Relaxed surfaces of GaTeBeAs (P3m1)

Miller indices refer to the conventional cell with roughly a = 4.0 Å, c = 6.6 Å. A slab's termination, or an adsorbate's site, needn't be the most stable one. Unless it was free, the lattice is the bulk crystal's, which may come from another functional.

A (11-20) slab (7 As, 7 Be, 7 Ga and 7 Te atoms), relaxed in r2SCAN+rVV10:
28
Lattice="6.571 0 0 0 6.889 0 0 0 26.1921" pbc="T T F"
As 5.778 2.176 6.921
Te 2.664 4.658 6.998
Be 3.746 2.615 7.58
Ga 0.172 4.216 7.608
Ga 6.512 1.215 9.036
Te 2.635 1.137 9.112
Be 3.473 5.71 9.059
As 5.725 5.781 9.121
Be 3.488 2.297 11.111
As 5.736 2.298 11.096
Te 2.632 4.6 11.098
Ga 6.528 4.601 11.124
Te 2.637 1.153 13.096
Ga 6.54 1.17 13.096
Be 3.475 5.742 13.096
As 5.722 5.764 13.096
Be 3.488 2.297 15.081
As 5.736 2.298 15.096
Te 2.632 4.6 15.094
Ga 6.528 4.601 15.068
Te 2.635 1.137 17.08
Be 3.473 5.71 17.133
As 5.725 5.781 17.071
Ga 6.512 1.215 17.156
Be 3.746 2.615 18.612
Ga 0.172 4.216 18.584
Te 2.664 4.658 19.194
As 5.778 2.176 19.271

A (10-10) slab (5 As, 5 Be, 5 Ga and 5 Te atoms), relaxed in r2SCAN+rVV10 with the first 8 atoms held:
20
Lattice="3.9774 0 0 0 6.571 0 0 0 29.1862" pbc="T T F"
Be 1.989 3.52 11.723
As 1.989 5.768 11.723
Ga 1.989 0.001 14.019
Te 1.989 2.67 14.019
Be 0 3.52 15.167
As 0 5.768 15.167
Ga 0 0.001 17.463
Te 0 2.67 17.463
Te 1.989 2.795 6.938
Ga 1.989 0.337 7.601
Be 0 3.473 8.215
As 0 5.754 8.252
Te 0 2.69 10.535
Ga 0 0.025 10.622
Be 1.989 3.542 18.615
As 1.989 5.784 18.596
Te 1.989 2.663 20.913
Ga 1.989 6.467 20.983
Be 0 3.867 21.537
As 0 5.884 22.247

A (01-12) slab (14 As, 14 Be, 14 Ga and 14 Te atoms), relaxed in r2SCAN+rVV10 with the first 24 atoms held:
56
Lattice="7.9547 0 0 0 9.5203 0 0 0 30.151" pbc="T T F"
As 0 1.107 11.885
As 3.977 1.107 11.885
Ga 0 3.324 12.888
Ga 3.977 3.324 12.888
Te 1.989 7.659 13.334
Te 5.966 7.659 13.334
Be 0 9.076 13.511
Be 3.977 9.076 13.511
As 1.989 3.6 14.262
As 5.966 3.6 14.262
Ga 1.989 5.816 15.266
Ga 5.966 5.816 15.266
Te 0 0.631 15.711
Te 3.977 0.631 15.711
Be 1.989 2.049 15.889
Be 5.966 2.049 15.889
As 0 6.092 16.64
As 3.977 6.092 16.64
Ga 0 8.309 17.643
Ga 3.977 8.309 17.643
Te 1.989 3.123 18.089
Te 5.966 3.123 18.089
Be 0 4.541 18.266
Be 3.977 4.541 18.266
As 4.748 5.558 7.137
As 7.185 5.557 7.135
Te 5.966 2.438 8.417
Te 1.989 2.726 8.373
Ga 4.101 7.444 8.444
Ga 7.831 7.443 8.442
Be 4.102 3.953 8.702
Be 7.831 3.954 8.702
As 1.988 8.152 9.438
As 5.967 8.245 9.709
Ga 1.989 1.006 10.396
Ga 5.966 0.996 10.527
Te 3.988 5.123 10.937
Te 7.944 5.124 10.937
Be 1.989 6.564 11.102
Be 5.966 6.54 11.181
As 1.99 8.549 19.023
As 5.965 8.547 19.057
Ga 1.988 1.242 19.995
Ga 5.944 1.284 19.977
Te 3.97 5.619 20.48
Te 7.941 5.634 20.48
Be 1.987 7.072 20.716
Be 5.929 7.074 20.788
As 3.993 1.519 21.401
As 7.905 1.496 21.408
Ga 0.943 3.628 21.9
Ga 3.398 3.731 22.296
Be 0.036 9.155 22.569
Be 3.972 9.174 22.553
Te 2.006 7.928 23.038
Te 5.973 7.979 23.055
